Relaxed point defects in BaNd2S4 (I-42d)

Each is one defect in a periodic cell, named by the atoms that it adds and removes. Nearby atoms may have rearranged, and its site needn't be the most stable one. Unless it was free, the lattice is the bulk crystal's, which may come from another functional.

S in place of one Ba atom (Ba7Nd16S33, charge -4), loosely relaxed in r2SCAN:
56
Lattice="0 -8.8573 8.8505 8.8573 0 8.8505 -8.8573 0 8.8505" pbc="T T T"
S -0.79 -1.592 2.957
Nd -1.118 -2.282 5.615
S 1.471 -0.711 5.942
Ba 4.376 -0.09 6.499
Ba -4.317 -0.009 6.55
S -3.643 -2.99 7.178
Nd 2.183 -3.425 7.79
S 0.531 -5.857 8.304
S -0.614 -2.891 8.347
S -5.215 -0.794 9.383
S 2.981 -0.675 9.384
S -8.028 -0.296 9.383
Nd 2.694 -7.033 9.752
Nd -3.035 -2.234 9.919
Nd 5.605 -2.199 9.9
S -2.93 -5.112 10.465
S -5.994 -3.74 10.478
S 2.865 -3.75 10.504
Ba -0.021 -4.382 11.164
S -0.627 -1.438 11.647
Nd -6.812 -1.027 11.823
S 0.552 -7.207 11.864
Nd -2.167 -7.902 12
Nd 2.253 -1.065 12.107
S 3.69 -7.388 12.493
S -4.987 -7.362 12.593
S -3.684 -1.523 12.637
S 5.053 -1.547 12.655
Ba 4.331 -4.463 13.262
Ba -4.473 -4.414 13.26
S 7.294 -5.145 13.869
S -7.42 -3.85 13.918
S -1.538 -4.989 13.952
S 1.476 -3.627 14.003
Nd -1.059 -2.151 14.438
Nd 1.061 -6.55 14.502
S -1.472 -8.141 14.841
S 1.546 -0.553 14.787
S 3.761 -6.066 15.987
S -5.223 -6.017 16.089
S -3.87 -2.987 16.076
Nd 6.573 -5.703 16.598
Nd -2.249 -5.529 16.678
Nd 1.933 -2.572 16.894
S 0.621 -5.885 17.184
S -0.867 -2.915 17.176
Ba 0.129 -8.832 17.646
S 5.922 -8.181 18.165
S -2.662 -8.077 18.195
Nd 3.352 -6.622 18.74
S -2.909 -5.016 19.375
Ba -0.016 -4.448 19.971
S 0.736 -7.344 20.519
Nd -2.28 -7.719 20.923
Nd 0.938 -6.675 23.342
S -1.557 -8.181 23.678

S in place of one Ba atom (Ba7Nd16S33, charge +1, atomic moments summing to 0.7 μB), loosely relaxed in r2SCAN:
56
Lattice="0 -8.8573 8.8505 8.8573 0 8.8505 -8.8573 0 8.8505" pbc="T T T"
S -0.666 -1.464 2.847
Nd 2.181 -1.094 3.275
Nd -1.054 -2.238 5.55
S 1.524 -0.695 6.091
S -3.711 -2.882 7.202
Nd 2.362 -3.158 7.675
S -0.492 -3.156 8.215
S 0.208 -6.495 8.527
Ba 0.033 -0.097 8.873
S -0.506 -8.254 9.36
S -5.972 -0.639 9.393
S 3.197 -0.526 9.428
Nd 5.635 -2.296 9.949
Nd -3.451 -2.186 9.963
S 2.887 -3.719 10.417
S -2.983 -5.175 10.457
S -5.97 -3.669 10.512
Ba -0.032 -4.424 11.105
S -0.668 -1.482 11.622
S 0.924 -7.345 11.741
Nd -2.144 -7.842 12.191
Nd 2.264 -1.046 12.162
S -4.992 -7.383 12.609
S 3.709 -7.368 12.701
S -3.772 -1.493 12.662
S 5.147 -1.509 12.672
Ba -4.435 -4.444 13.291
Ba 4.369 -4.404 13.263
S -1.485 -5.134 13.877
S 7.325 -5.114 13.856
S -7.391 -3.782 13.881
S 1.469 -3.742 13.929
Nd -1.035 -2.156 14.445
Nd 1.072 -6.599 14.517
S -1.462 -8.185 14.927
S 1.507 -0.66 14.868
Ba 4.458 -8.845 15.417
Ba -4.442 -8.788 15.463
S -3.681 -2.953 16.034
S -5.445 -5.883 16.088
S 3.702 -5.921 16.093
Nd 6.477 -5.408 16.548
Nd -2.165 -5.491 16.619
Nd 2.112 -3.091 16.653
S 0.628 -5.945 17.217
S -0.699 -2.907 17.192
S 6.273 -8.339 18.109
S -2.93 -8.187 18.227
Nd -5.487 -6.701 18.801
Nd 3.192 -6.506 18.839
S -2.967 -5.148 19.343
Ba -0.034 -4.41 19.972
S 0.738 -7.355 20.512
Nd -2.194 -7.792 20.983
Nd 0.943 -6.712 23.293
S -1.519 -8.201 23.646

S in place of one Ba atom (Ba7Nd16S33, charge +5, atomic moments summing to 0.6 μB), loosely relaxed in r2SCAN:
56
Lattice="0 -8.8573 8.8505 8.8573 0 8.8505 -8.8573 0 8.8505" pbc="T T T"
S -0.713 -1.412 2.853
Nd -1.108 -2.144 5.565
S 1.579 -0.655 6.073
S -3.697 -2.86 7.199
Nd 2.382 -3.069 7.666
Nd -2.364 -5.287 7.799
S -0.456 -3.166 8.183
S 0.294 -6.495 8.511
Ba 0.049 -0.096 8.812
S -5.962 -0.678 9.357
S 3.25 -0.501 9.375
S -0.442 -8.154 9.485
Nd 5.645 -2.269 9.957
Nd -3.441 -2.154 9.973
S 2.929 -3.684 10.386
S -2.99 -5.2 10.518
S -5.973 -3.685 10.558
Ba 0.038 -4.49 11.063
S -0.644 -1.564 11.552
S 1.335 -7.361 11.769
Nd 2.268 -1.072 11.997
Nd -6.709 -1.238 12.102
Nd -2.322 -7.809 12.209
S -5.125 -7.351 12.692
S 3.226 -7.317 12.684
S 5.081 -1.486 12.687
S -3.705 -1.345 12.694
Ba -4.431 -4.379 13.266
Ba 4.392 -4.41 13.261
S -1.487 -5.263 13.787
S -7.467 -3.719 13.838
S 7.223 -5.57 13.894
S 1.505 -3.717 13.943
Nd -7.704 -6.517 14.295
Nd -1.102 -2.467 14.31
Nd 1.03 -6.586 14.602
S 1.075 -0.635 14.798
S -1.513 -8.204 14.938
Ba -4.529 -8.836 15.448
Ba 4.563 -8.772 15.392
S -5.368 -5.816 16.035
S -3.615 -2.92 16.015
S 3.709 -5.891 16.112
Nd -2.216 -5.545 16.614
Nd 2.125 -3.233 16.713
S -0.725 -3.015 17.137
S 0.607 -5.874 17.253
S 6.365 -8.296 18.044
S -2.922 -8.185 18.205
Nd -5.415 -6.681 18.673
Nd 3.171 -6.49 18.839
S -2.984 -5.184 19.346
Ba -0.1 -4.401 19.989
S 0.763 -7.378 20.421
Nd -1.976 -7.876 20.861
S -0.763 -8.488 23.649

S in place of one Ba atom (Ba7Nd16S33, charge +3, atomic moments summing to 0.6 μB), loosely relaxed in r2SCAN:
56
Lattice="0 -8.8573 8.8505 8.8573 0 8.8505 -8.8573 0 8.8505" pbc="T T T"
S -0.684 -1.432 2.846
Nd -1.077 -2.217 5.551
S 1.565 -0.693 6.055
S -3.693 -2.886 7.198
Nd -2.339 -5.366 7.748
Nd 2.366 -3.121 7.667
S -0.48 -3.15 8.192
S 0.239 -6.455 8.546
Ba 0.061 -0.113 8.819
S -5.93 -0.678 9.372
S 3.225 -0.54 9.379
S -0.508 -8.146 9.542
Nd 5.674 -2.282 9.926
Nd -3.439 -2.166 9.957
S 2.927 -3.742 10.385
S -2.978 -5.147 10.474
S -5.97 -3.698 10.516
Ba 0.016 -4.472 11.073
S -0.643 -1.537 11.578
S 1.312 -7.375 11.737
Nd -6.686 -1.262 12.09
Nd 2.266 -1.052 12.07
Nd -2.276 -7.821 12.176
S -5.079 -7.364 12.658
S 3.212 -7.31 12.684
S 5.11 -1.498 12.667
S -3.745 -1.373 12.668
Ba -4.413 -4.409 13.258
Ba 4.392 -4.395 13.259
S 7.306 -5.301 13.845
S -1.466 -5.204 13.817
S -7.409 -3.762 13.843
S 1.491 -3.735 13.928
Nd -1.069 -2.311 14.394
Nd 1.037 -6.594 14.596
S 1.324 -0.683 14.825
S -1.482 -8.211 14.911
Ba -4.479 -8.845 15.449
Ba 4.53 -8.82 15.406
S -5.381 -5.876 16.02
S -3.67 -2.942 15.998
S 3.738 -5.928 16.073
Nd -2.156 -5.509 16.605
Nd 2.076 -3.15 16.678
S 0.659 -5.932 17.248
S -0.719 -2.946 17.177
S 6.264 -8.324 18.125
S -2.895 -8.187 18.201
Nd -5.406 -6.686 18.654
Nd 3.216 -6.517 18.815
S -2.958 -5.196 19.35
Ba -0.058 -4.401 19.966
S 0.762 -7.367 20.461
Nd -1.994 -7.84 20.89
Nd 1.049 -6.627 23.251
S -1.244 -8.295 23.626

S in place of one Ba atom (Ba7Nd16S33, charge -1, atomic moments summing to 0.7 μB), loosely relaxed in r2SCAN:
56
Lattice="0 -8.8573 8.8505 8.8573 0 8.8505 -8.8573 0 8.8505" pbc="T T T"
S -0.68 -1.509 2.848
Nd -1.068 -2.251 5.552
S 1.49 -0.701 6.031
Ba 4.401 -0.015 6.573
S -3.754 -2.929 7.217
Nd 2.254 -3.38 7.73
Nd -2.079 -5.538 7.774
S 0.833 -5.851 8.296
S -0.662 -2.942 8.294
Ba 0.034 -0.028 8.868
S -1.181 -7.805 9.315
S -5.957 -0.691 9.35
S 3.006 -0.64 9.432
Nd -3.408 -2.206 9.937
Nd 5.602 -2.38 9.981
S -2.988 -5.121 10.455
S 2.952 -3.753 10.502
S -5.962 -3.717 10.5
Ba -0.018 -4.428 11.082
S 0.816 -7.342 11.665
S -0.662 -1.498 11.682
Nd -2.149 -7.885 12.147
Nd -6.693 -1.081 12.059
Nd 2.251 -1.082 12.167
S -5.036 -7.386 12.655
S 3.67 -7.386 12.65
S 5.136 -1.551 12.706
S -3.785 -1.479 12.67
Ba 4.426 -4.472 13.318
Ba -4.388 -4.435 13.271
S -1.445 -5.069 13.886
S 7.386 -5.115 13.866
S -7.343 -3.802 13.869
S 1.516 -3.743 13.905
Nd 1.078 -6.614 14.456
Nd -0.998 -2.15 14.502
S -1.46 -8.162 14.902
S 1.523 -0.675 14.884
Ba -4.402 -8.85 15.455
S -5.023 -5.92 16.045
S 3.787 -5.941 16.09
S -3.739 -2.928 16.073
Nd -2.169 -5.474 16.605
Nd 2.15 -3.162 16.649
S 0.702 -5.929 17.173
S -0.703 -2.919 17.21
S -2.917 -8.22 18.235
S 5.714 -8.428 18.322
Nd -5.593 -6.715 18.717
Nd 3.288 -6.577 18.806
S -2.921 -5.209 19.377
Ba -0.003 -4.436 19.959
S 0.704 -7.369 20.518
Nd -2.213 -7.814 20.977
Nd 1.043 -6.709 23.326
S -1.523 -8.17 23.711

S in place of one Ba atom (Ba7Nd16S33, charge -3, atomic moments summing to 0.6 μB), loosely relaxed in r2SCAN:
56
Lattice="0 -8.8573 8.8505 8.8573 0 8.8505 -8.8573 0 8.8505" pbc="T T T"
S -0.778 -1.545 2.933
Nd -1.123 -2.265 5.597
S 1.47 -0.706 5.969
Ba 4.383 -0.064 6.534
S -3.71 -2.96 7.181
Nd 2.171 -3.408 7.776
S 0.556 -5.895 8.319
S -0.663 -2.908 8.338
S -5.36 -0.679 9.305
S 2.973 -0.683 9.398
S -7.784 -0.454 9.393
Nd 2.79 -6.869 9.826
Nd -3.138 -2.231 9.914
Nd 5.619 -2.194 9.899
S -2.943 -5.117 10.467
S 2.864 -3.79 10.487
S -5.951 -3.7 10.467
Ba -0.048 -4.381 11.155
S -0.663 -1.449 11.647
S 0.559 -7.236 11.814
Nd -6.765 -1.032 11.938
Nd -2.185 -7.865 12.033
Nd 2.229 -1.064 12.121
S 3.678 -7.375 12.54
S -5.03 -7.356 12.602
S -3.741 -1.505 12.632
S 5.051 -1.538 12.644
Ba 4.352 -4.454 13.262
Ba -4.466 -4.416 13.268
S 7.307 -5.126 13.875
S -1.535 -5.005 13.939
S -7.414 -3.829 13.899
S 1.475 -3.66 13.979
Nd -1.067 -2.147 14.446
Nd 1.056 -6.569 14.475
S 1.532 -0.592 14.822
S -1.473 -8.136 14.858
Ba -4.338 -8.835 15.366
S 3.76 -6.023 16.006
S -5.207 -5.985 16.094
S -3.849 -2.974 16.076
Nd 6.595 -5.683 16.604
Nd -2.25 -5.525 16.664
Nd 2.007 -2.794 16.778
S 0.643 -5.887 17.177
S -0.828 -2.927 17.16
Ba 0.094 -8.838 17.656
S 5.955 -8.187 18.178
S -2.741 -8.142 18.214
Nd 3.359 -6.628 18.737
S -2.911 -5.051 19.367
Ba -0.006 -4.424 19.952
S 0.709 -7.345 20.513
Nd -2.273 -7.728 20.938
Nd 0.953 -6.683 23.334
S -1.553 -8.175 23.687

S in place of one Nd atom (Ba8Nd15S33, charge +1), loosely relaxed in r2SCAN:
56
Lattice="0 -8.8573 8.8505 8.8573 0 8.8505 -8.8573 0 8.8505" pbc="T T T"
S -0.669 -1.499 2.823
Nd 2.18 -0.937 3.509
Nd -1.155 -2.226 5.534
S 1.435 -0.735 6.172
Ba -4.474 -0.005 6.551
Ba 4.433 -0.038 6.662
S -3.73 -2.934 7.169
Nd 2.145 -3.336 7.813
S 0.605 -5.873 8.116
S -0.717 -2.905 8.301
Ba 0.116 -8.78 8.895
S 2.898 -0.549 9.376
S -5.897 -1.3 9.533
Nd -3.13 -2.309 9.957
Nd 5.503 -2.213 9.973
S -5.884 -3.25 10.387
S -3.001 -5.1 10.475
S 2.918 -3.465 10.517
Ba 0.106 -4.545 11.01
S -0.725 -1.501 11.555
S 0.552 -7.429 11.764
Nd 2.197 -1.086 12.111
Nd -2.221 -7.816 12.215
S -5.183 -7.281 12.699
S -3.741 -1.481 12.664
S 5.102 -1.455 12.693
S 3.635 -7.411 12.87
Ba 4.376 -4.475 13.093
Ba -4.392 -4.391 13.267
S 7.32 -5.11 13.803
S 1.457 -3.747 13.757
S -1.493 -5.084 13.855
S -7.32 -3.806 13.882
Nd -1.073 -2.196 14.323
Nd 1.105 -6.671 14.385
S 1.479 -0.666 14.88
S -1.53 -8.173 14.961
S 3.752 -5.915 16.05
S -3.805 -3.018 16.053
Nd 2.203 -3.431 16.376
S -4.917 -5.928 16.518
Nd 6.617 -5.492 16.539
Nd -2.069 -5.348 16.637
S -0.6 -2.853 17.058
S 0.756 -5.887 17.167
Ba -0.068 -8.795 17.708
S -5.123 -7.285 18.088
S -3.185 -8.138 18.237
S 5.969 -8.176 18.266
Nd 3.38 -6.755 18.748
S -2.769 -4.965 19.327
Ba 0.079 -4.37 19.924
S 0.562 -7.372 20.443
Nd -2.357 -7.716 21.081
Nd 0.932 -6.654 23.14
S -1.524 -8.189 23.725

S in place of one Nd atom (Ba8Nd15S33, charge +3), relaxed in r2SCAN:
56
Lattice="0 -8.8573 8.8505 8.8573 0 8.8505 -8.8573 0 8.8505" pbc="T T T"
S -0.476 -0.963 2.918
Nd 2.445 -1.077 3.62
Nd -1.126 -2.187 5.654
S 1.459 -0.737 6.21
Ba -4.483 -0.04 6.565
Ba 4.471 -0.001 6.681
S -3.716 -2.943 7.178
Nd 2.147 -3.332 7.807
S 0.605 -5.877 8.115
S -0.711 -2.926 8.323
S 2.887 -0.55 9.379
S -5.911 -1.325 9.584
Nd 5.35 -2.195 9.88
Nd -3.125 -2.326 9.955
S -5.86 -3.285 10.397
S -3.007 -5.128 10.498
S 2.895 -3.492 10.514
Ba 0.125 -4.648 11.016
S -0.666 -1.552 11.521
S 0.508 -7.975 11.753
Nd 2.16 -1.112 12.1
Nd -2.44 -7.672 12.244
S 5.23 -1.464 12.646
S -5.236 -7.298 12.709
S -3.63 -1.467 12.696
S 3.554 -7.387 12.844
Ba 4.391 -4.453 13.102
Ba -4.388 -4.397 13.273
S -1.471 -5.153 13.816
S 7.345 -5.048 13.808
S -7.325 -3.75 13.843
S 1.45 -3.812 13.763
Nd -1.069 -2.207 14.277
Nd 1.099 -6.712 14.496
S 1.479 -0.704 14.85
S -1.537 -8.157 14.96
S 3.728 -5.908 16.041
S -3.809 -3.023 16.003
Nd 2.208 -3.432 16.373
S -4.961 -5.96 16.476
Nd 6.606 -5.495 16.538
Nd -2.112 -5.361 16.65
S -0.619 -2.862 17.05
S 0.742 -5.872 17.171
Ba -8.747 -8.805 17.59
Ba -0.09 -8.787 17.724
S -5.141 -7.273 18.083
S 5.973 -8.179 18.293
S -3.216 -8.119 18.254
Nd 3.324 -6.736 18.72
S -2.79 -4.926 19.327
Ba 0.034 -4.262 19.917
S 0.544 -7.296 20.401
Nd -2.332 -7.628 21.069
Nd 0.945 -6.636 23.111
S -1.504 -8.15 23.7

S in place of one Nd atom (Ba8Nd15S33, charge -1), loosely relaxed in r2SCAN:
56
Lattice="0 -8.8573 8.8505 8.8573 0 8.8505 -8.8573 0 8.8505" pbc="T T T"
S -0.639 -1.497 2.81
Nd 2.251 -0.955 3.375
Nd -1.097 -2.243 5.51
S 1.516 -0.793 6.093
Ba -4.384 -0.023 6.607
Ba 4.463 -0.069 6.674
S -3.795 -2.928 7.199
Nd 2.118 -3.477 7.796
S 0.41 -5.828 8.072
S -0.74 -2.884 8.281
Ba 0.136 -0.015 8.831
Ba 0.097 -8.748 8.876
S -5.754 -0.489 9.449
S 3.046 -0.502 9.465
Nd -3.174 -2.137 9.942
Nd 5.52 -2.22 9.954
S -5.907 -3.363 10.408
S -2.953 -5.052 10.477
S 2.9 -3.475 10.524
Ba 0.081 -4.54 11.037
S -0.604 -1.555 11.611
S 0.548 -7.421 11.783
Nd 2.237 -1.076 12.126
Nd -2.21 -7.81 12.214
S -3.687 -1.47 12.679
S 5.147 -1.492 12.712
S -5.106 -7.289 12.767
S 3.65 -7.421 12.899
Ba 4.347 -4.487 13.123
Ba -4.416 -4.353 13.21
S 7.287 -5.099 13.797
S 1.449 -3.798 13.832
S -1.547 -5.128 13.915
S -7.35 -3.868 13.89
Nd -1.034 -2.218 14.329
Nd 1.104 -6.694 14.402
S -1.46 -8.224 14.927
S 1.528 -0.689 14.899
S 3.707 -5.941 16.085
S -3.902 -3.144 16.103
Nd 6.549 -5.418 16.547
Nd 2.186 -3.431 16.499
S -5.211 -6.165 16.559
Nd -2.187 -5.577 16.717
S 0.69 -5.885 17.149
S -0.678 -2.858 17.084
S -2.69 -8.248 18.233
S 5.991 -8.14 18.279
S -5.812 -7.212 18.293
Nd 3.427 -6.638 18.842
S -2.808 -4.995 19.356
Ba 0.096 -4.377 19.912
S 0.649 -7.362 20.457
Nd -2.338 -7.693 20.942
Nd 0.918 -6.684 23.171
S -1.515 -8.22 23.679

S in place of one Nd atom (Ba8Nd15S33, charge -3), loosely relaxed in r2SCAN:
56
Lattice="0 -8.8573 8.8505 8.8573 0 8.8505 -8.8573 0 8.8505" pbc="T T T"
S -0.679 -1.488 2.81
Nd 2.236 -0.858 3.309
Nd -1.053 -2.228 5.557
S 1.45 -0.652 6.039
Ba 4.386 -0.049 6.657
Ba -4.474 -0.041 6.794
S -3.728 -2.987 7.199
Nd 2.285 -3.695 7.826
S 0.503 -5.955 8.137
S -0.652 -2.97 8.283
Ba 0.073 -0.053 8.85
S -5.919 -0.997 9.379
S 2.997 -0.527 9.436
Nd -3.304 -2.254 9.946
Nd 5.526 -2.189 10.029
S -2.83 -5.133 10.501
S -5.853 -3.932 10.473
S 2.919 -3.384 10.645
Ba 0.137 -4.496 11.061
S -0.65 -1.576 11.686
S 0.522 -7.388 11.767
Nd 2.23 -1.026 12.141
Nd -2.225 -7.819 12.24
S -5.11 -7.339 12.678
S -3.793 -1.462 12.654
S 3.641 -7.361 12.832
S 5.13 -1.472 12.775
Ba 4.36 -4.46 13.199
Ba -4.424 -4.356 13.187
S -1.539 -5.097 13.918
S 7.307 -5.083 13.854
S 1.471 -3.77 13.927
S -7.393 -3.725 13.876
Nd 1.036 -6.647 14.428
Nd -1.024 -2.235 14.399
S 1.468 -0.657 14.878
S -1.553 -8.196 14.968
S -5.368 -6.072 15.516
S 3.735 -5.946 16.078
S -3.805 -3.009 16.098
Nd 6.622 -5.499 16.564
Nd -2.327 -5.499 16.715
Nd 2.227 -3.406 16.657
S 0.595 -5.921 17.146
S -0.688 -2.894 17.148
S -5.048 -5.92 17.547
Ba -8.733 -8.828 17.735
S -2.798 -8.369 18.306
S 6.011 -8.192 18.279
Nd 3.495 -6.668 18.802
S -2.777 -4.976 19.451
Ba 0.087 -4.4 19.959
S 0.556 -7.392 20.474
Nd -2.377 -7.76 20.952
Nd 0.896 -6.671 23.155
S -1.571 -8.224 23.715

S in place of one Nd atom (Ba8Nd15S33, charge -5), loosely relaxed in r2SCAN:
56
Lattice="0 -8.8573 8.8505 8.8573 0 8.8505 -8.8573 0 8.8505" pbc="T T T"
S -0.703 -1.446 2.758
Nd 2.473 -0.296 2.924
Nd -1.04 -2.166 5.504
S 1.489 -0.663 5.989
Ba 4.423 -0.049 6.66
S -3.703 -2.973 7.112
Nd 2.253 -3.548 7.729
S 0.453 -5.852 8.013
S -0.676 -2.923 8.247
Ba 0.058 -0.042 8.86
S -5.861 -1.396 9.229
S 2.996 -0.506 9.4
S 2.644 -7.259 9.941
Nd -3.282 -2.322 9.903
Nd 5.606 -2.155 10.003
S -2.751 -5.142 10.495
S -5.845 -4.112 10.499
S 2.997 -3.376 10.538
Ba 0.308 -4.619 10.962
S -0.54 -1.666 11.633
S 0.319 -7.336 12.052
Nd 2.25 -1.01 12.103
Nd -2.304 -7.81 12.277
S -3.731 -1.443 12.606
S -5.152 -7.32 12.733
S 5.117 -1.425 12.763
S 3.864 -7.237 13.074
Ba 4.381 -4.369 13.147
Ba -4.465 -4.329 13.231
S 7.314 -5.062 13.767
S -1.573 -5.032 13.939
S -7.42 -3.779 13.894
S 1.485 -3.822 13.899
Nd -0.993 -2.215 14.351
Nd 0.97 -6.663 14.542
S 1.495 -0.642 14.803
S -1.624 -8.197 15.03
Ba -4.586 -8.737 15.8
S -5.184 -5.806 15.828
S 3.737 -5.973 16.125
S -3.768 -2.913 16.135
Nd 6.632 -5.446 16.477
Nd -2.353 -5.463 16.64
Nd 2.256 -3.569 16.639
S -0.636 -2.863 17.095
S 0.5 -5.931 17.183
Ba -8.621 -8.757 17.697
S -2.822 -8.381 18.35
S 6.071 -8.187 18.261
Nd 3.608 -6.709 18.826
S -2.821 -4.98 19.328
Ba 0.079 -4.347 19.935
S 0.547 -7.372 20.485
Nd -2.347 -7.715 20.979
Nd 1.042 -6.618 23.157
S -1.516 -8.206 23.704

S in place of one Nd atom (Ba8Nd15S33, charge +2, atomic moments summing to 0.6 μB), loosely relaxed in r2SCAN:
56
Lattice="0 -8.8573 8.8505 8.8573 0 8.8505 -8.8573 0 8.8505" pbc="T T T"
S -0.603 -1.297 2.868
Nd 2.29 -1.016 3.566
Nd -1.132 -2.205 5.599
S 1.449 -0.732 6.2
Ba -4.482 -0.034 6.567
Ba 4.453 -0.012 6.667
S -3.716 -2.945 7.176
Nd 2.158 -3.338 7.814
S 0.606 -5.881 8.12
S -0.709 -2.927 8.319
S 2.903 -0.551 9.379
S -5.898 -1.348 9.563
Nd 5.456 -2.182 9.938
Nd -3.129 -2.321 9.963
S -5.866 -3.281 10.39
S -2.999 -5.118 10.485
S 2.929 -3.483 10.507
Ba 0.131 -4.614 11.011
S -0.695 -1.531 11.536
S 0.568 -7.695 11.765
Nd 2.177 -1.093 12.097
Nd -2.349 -7.73 12.23
S -5.212 -7.276 12.708
S -3.694 -1.451 12.678
S 5.127 -1.442 12.68
S 3.551 -7.385 12.852
Ba 4.385 -4.461 13.102
Ba -4.384 -4.378 13.271
S -1.479 -5.132 13.829
S 7.335 -5.074 13.803
S 1.45 -3.781 13.76
S -7.314 -3.776 13.866
Nd -1.082 -2.196 14.299
Nd 1.085 -6.694 14.446
S 1.47 -0.687 14.86
S -1.538 -8.165 14.961
S 3.737 -5.909 16.045
S -3.789 -3.004 16.038
Nd 2.209 -3.434 16.371
S -4.951 -5.962 16.461
Nd 6.615 -5.498 16.534
Nd -2.099 -5.353 16.641
S -0.615 -2.868 17.051
S 0.749 -5.877 17.166
Ba -8.742 -8.803 17.681
Ba -0.072 -8.796 17.715
S -5.12 -7.259 18.084
S -3.215 -8.115 18.244
S 5.968 -8.162 18.273
Nd 3.354 -6.748 18.734
S -2.776 -4.949 19.328
Ba 0.056 -4.309 19.923
S 0.549 -7.335 20.423
Nd -2.33 -7.653 21.064
Nd 0.947 -6.636 23.127
S -1.516 -8.163 23.704

S in place of one Nd atom (Ba8Nd15S33, charge -2, atomic moments summing to 0.6 μB), loosely relaxed in r2SCAN:
56
Lattice="0 -8.8573 8.8505 8.8573 0 8.8505 -8.8573 0 8.8505" pbc="T T T"
S -0.681 -1.476 2.806
Nd 2.238 -0.835 3.312
Nd -1.067 -2.225 5.549
S 1.461 -0.676 6.06
Ba 4.402 -0.058 6.642
Ba -4.464 -0.064 6.807
S -3.737 -3.012 7.189
Nd 2.264 -3.683 7.721
S 0.502 -5.943 8.127
S -0.661 -2.97 8.274
Ba 0.063 -0.062 8.856
S -5.93 -1.027 9.396
S 3.027 -0.687 9.504
Nd -3.32 -2.265 9.938
Nd 5.633 -2.177 10.012
S -2.835 -5.144 10.509
S -5.836 -3.964 10.466
S 2.93 -3.233 10.507
Ba 0.124 -4.495 11.035
S -0.64 -1.57 11.684
S 0.526 -7.375 11.769
Nd -2.226 -7.799 12.249
Nd 2.198 -0.989 12.259
S -3.788 -1.462 12.649
S -5.13 -7.337 12.707
S 3.646 -7.346 12.833
S 5.125 -1.47 12.765
Ba -4.412 -4.362 13.191
Ba 4.38 -4.449 13.207
S 7.312 -5.088 13.846
S -7.393 -3.729 13.83
S -1.528 -5.103 13.926
S 1.488 -3.754 13.891
Nd 1.044 -6.653 14.429
Nd -1.05 -2.239 14.396
S 1.456 -0.656 14.934
S -1.549 -8.2 14.973
S -5.354 -6.086 15.554
S 3.708 -5.972 16.084
S -3.78 -3.007 16.087
Nd 6.608 -5.515 16.562
Nd -2.332 -5.516 16.714
Nd 2.226 -3.417 16.656
S -0.678 -2.898 17.145
S 0.6 -5.933 17.154
S -5.067 -5.871 17.584
Ba -8.734 -8.814 17.748
S -2.804 -8.359 18.308
S 5.977 -8.175 18.274
Nd 3.434 -6.667 18.815
S -2.808 -4.96 19.463
Ba 0.077 -4.393 19.943
S 0.591 -7.395 20.458
Nd -2.376 -7.767 20.963
Nd 0.907 -6.664 23.157
S -1.564 -8.219 23.718

Ba in place of one S atom (Ba9Nd16S31, charge +2, atomic moments summing to 1 μB), loosely relaxed in r2SCAN:
56
Lattice="0 -8.8573 8.8505 8.8573 0 8.8505 -8.8573 0 8.8505" pbc="T T T"
S -0.714 -1.376 2.81
Nd 2.221 -1.015 3.335
Nd -1.121 -2.166 5.556
S 1.464 -0.629 6.042
S -3.676 -2.99 7.179
Nd 2.264 -3.398 7.742
Nd -2.105 -5.582 7.78
S -0.654 -3.051 8.244
S 0.681 -5.979 8.265
Ba -0.024 -0.291 8.817
S -5.876 -0.694 9.417
S 2.955 -0.666 9.45
Nd -3.373 -2.228 9.956
Nd 5.451 -2.199 9.981
S -6.051 -3.86 10.359
S -2.898 -5.078 10.476
S 2.991 -3.773 10.467
Ba 0.038 -4.41 11.043
S 0.715 -7.374 11.495
S -0.683 -1.487 11.633
Nd -2.174 -7.755 12.187
Nd 2.227 -1.106 12.188
S 3.761 -7.365 12.66
S -3.781 -1.486 12.655
S 5.107 -1.513 12.706
S -5.108 -7.387 12.794
Ba -4.485 -4.391 13.206
Ba 4.422 -4.46 13.273
S -1.515 -5.075 13.762
S 1.501 -3.659 13.798
S 7.333 -5.129 13.933
S -7.372 -3.703 13.913
Nd 1.039 -6.657 14.15
Nd -1.046 -2.231 14.346
S -1.491 -8.135 14.918
S 1.512 -0.642 14.909
Ba -4.374 -8.841 15.485
Ba 4.388 -8.778 15.487
S -5.211 -5.919 16.003
S -3.727 -2.868 16.04
S 3.181 -5.915 16.114
Nd -2.487 -5.412 16.391
Nd 2.388 -3.02 16.472
S -0.487 -3.197 17.051
Ba 0.595 -5.952 17.688
Ba 0.001 -0.089 17.667
S 5.981 -8.182 18.235
S -2.884 -8.205 18.258
Nd -5.48 -6.654 18.799
Nd 3.637 -6.713 18.957
S -2.842 -5.128 19.268
Ba -0.089 -4.218 20.276
S 0.661 -7.319 20.428
Nd -2.198 -7.797 20.99
Nd 1.08 -6.66 23.223
S -1.49 -8.205 23.749
